Relaxed structures: AgCd2CCl

In AgCd2CCl, one C atom in 8 was replaced by N or P. All runs used one cell of 40 atoms, in which the atoms and the lattice relaxed.

AgCd2CCl (P4mm), relaxed in PBE:
{"group": "P4mm", "cell": {"a": 4.639, "c": 4.425}, "sites": [["Ag", "1b", 0.5, 0.5, 0.7569], ["C", "1b", 0.5, 0.5, 0.2619], ["Cd", "2c", 0, 0.5, 0.2839], ["Cl", "1a", 0, 0, 0.8602]]}

AgCd2CCl (P4mm), relaxed in r2SCAN:
{"group": "P4mm", "cell": {"a": 4.574, "c": 4.428}, "sites": [["Ag", "1b", 0.5, 0.5, 0.7637], ["C", "1b", 0.5, 0.5, 0.2679], ["Cd", "2c", 0, 0.5, 0.2846], ["Cl", "1a", 0, 0, 0.8461]]}

N substituting for C in AgCd2CCl (P4mm), 1 in 8, relaxed in PBE:
{"group": "I4mm", "cell": {"a": 9.292, "c": 17.74}, "sites": [["Ag", "2a", 0, 0, 0.0576], ["Ag", "2a", 0, 0, 0.3042], ["Ag", "2a", 0, 0, 0.5621], ["Ag", "2a", 0, 0, 0.8104], ["Ag", "4b", 0, 0.5, 0.0603], ["Ag", "4b", 0, 0.5, 0.3101], ["C", "2a", 0, 0, 0.1803], ["C", "2a", 0, 0, 0.685], ["C", "2a", 0, 0, 0.9331], ["C", "4b", 0, 0.5, 0.1841], ["C", "4b", 0, 0.5, 0.4341], ["Cd", "8d", 0, 0.2503, 0.6812], ["Cd", "8d", 0, 0.2504, 0.1771], ["Cd", "8d", 0, 0.2504, 0.9297], ["Cd", "8d", 0, 0.2506, 0.4284], ["Cl", "8c", 0.2467, 0.2467, 0.5375], ["Cl", "8c", 0.2482, 0.2482, 0.2873], ["N", "2a", 0, 0, 0.4318]]}

N substituting for C in AgCd2CCl (P4mm), 1 in 8, relaxed in r2SCAN:
{"group": "I4mm", "cell": {"a": 9.16, "c": 17.745}, "sites": [["Ag", "2a", 0, 0, 0.0558], ["Ag", "2a", 0, 0, 0.3032], ["Ag", "2a", 0, 0, 0.5599], ["Ag", "2a", 0, 0, 0.8084], ["Ag", "4b", 0, 0.5, 0.0581], ["Ag", "4b", 0, 0.5, 0.308], ["C", "2a", 0, 0, 0.179], ["C", "2a", 0, 0, 0.6833], ["C", "2a", 0, 0, 0.9315], ["C", "4b", 0, 0.5, 0.1823], ["C", "4b", 0, 0.5, 0.4322], ["Cd", "8d", 0, 0.2502, 0.4283], ["Cd", "8d", 0, 0.2503, 0.6812], ["Cd", "8d", 0, 0.2504, 0.1765], ["Cd", "8d", 0, 0.2505, 0.9293], ["Cl", "8c", 0.2464, 0.2464, 0.5416], ["Cl", "8c", 0.2479, 0.2479, 0.2915], ["N", "2a", 0, 0, 0.4305]]}

P substituting for C in AgCd2CCl (P4mm), 1 in 8, relaxed in PBE:
{"group": "C2", "cell": {"a": 13.264, "b": 13.264, "c": 11.16, "beta": 126.45}, "sites": [["Ag", "4c", 0.1206, 0.4268, 0.2412], ["Ag", "4c", 0.1223, 0.6784, 0.7446], ["Ag", "4c", 0.1244, 0.1784, 0.7488], ["Ag", "4c", 0.1378, 0.9263, 0.276], ["C", "2a", 0, 0.4275, 0], ["C", "2b", 0, 0.1778, 0.5], ["C", "2b", 0, 0.6779, 0.5], ["C", "4c", 0.241, 0.4277, 0.4821], ["C", "4c", 0.2497, 0.1779, 0.9995], ["Cd", "4c", 0.1094, 0.3029, 0.9691], ["Cd", "4c", 0.1104, 0.553, 0.4709], ["Cd", "4c", 0.111, 0.7943, 0.9548], ["Cd", "4c", 0.1237, 0.0532, 0.4982], ["Cd", "4c", 0.125, 0.3023, 0.501], ["Cd", "4c", 0.1394, 0.8026, 0.5293], ["Cd", "4c", 0.1404, 0.5525, 0.0312], ["Cd", "4c", 0.1565, 0.0615, 0.0458], ["Cl", "4c", 0.1196, 0.9293, 0.7502], ["Cl", "4c", 0.1249, 0.682, 0.2488], ["Cl", "4c", 0.1253, 0.171, 0.2515], ["Cl", "4c", 0.1303, 0.4283, 0.7495], ["P", "2a", 0, 0.9279, 0]]}

P substituting for C in AgCd2CCl (P4mm), 1 in 8, relaxed in r2SCAN:
{"group": "C2", "cell": {"a": 13.083, "b": 13.083, "c": 11.112, "beta": 126.06}, "sites": [["Ag", "4c", 0.1208, 0.4272, 0.2414], ["Ag", "4c", 0.1223, 0.678, 0.7446], ["Ag", "4c", 0.1246, 0.1781, 0.7491], ["Ag", "4c", 0.1374, 0.927, 0.2749], ["C", "2a", 0, 0.4277, 0], ["C", "2b", 0, 0.1777, 0.5], ["C", "2b", 0, 0.6777, 0.5], ["C", "4c", 0.2412, 0.4276, 0.4825], ["C", "4c", 0.2498, 0.1779, 0.9996], ["Cd", "4c", 0.1099, 0.303, 0.9702], ["Cd", "4c", 0.1102, 0.7944, 0.9533], ["Cd", "4c", 0.1111, 0.5528, 0.4725], ["Cd", "4c", 0.1242, 0.3022, 0.4993], ["Cd", "4c", 0.1247, 0.0531, 0.5003], ["Cd", "4c", 0.1386, 0.8025, 0.5276], ["Cd", "4c", 0.1397, 0.5525, 0.0298], ["Cd", "4c", 0.1569, 0.0614, 0.0468], ["Cl", "4c", 0.1184, 0.9292, 0.7483], ["Cl", "4c", 0.1251, 0.1713, 0.2522], ["Cl", "4c", 0.1265, 0.6828, 0.2511], ["Cl", "4c", 0.1299, 0.4273, 0.7483], ["P", "2a", 0, 0.9278, 0]]}
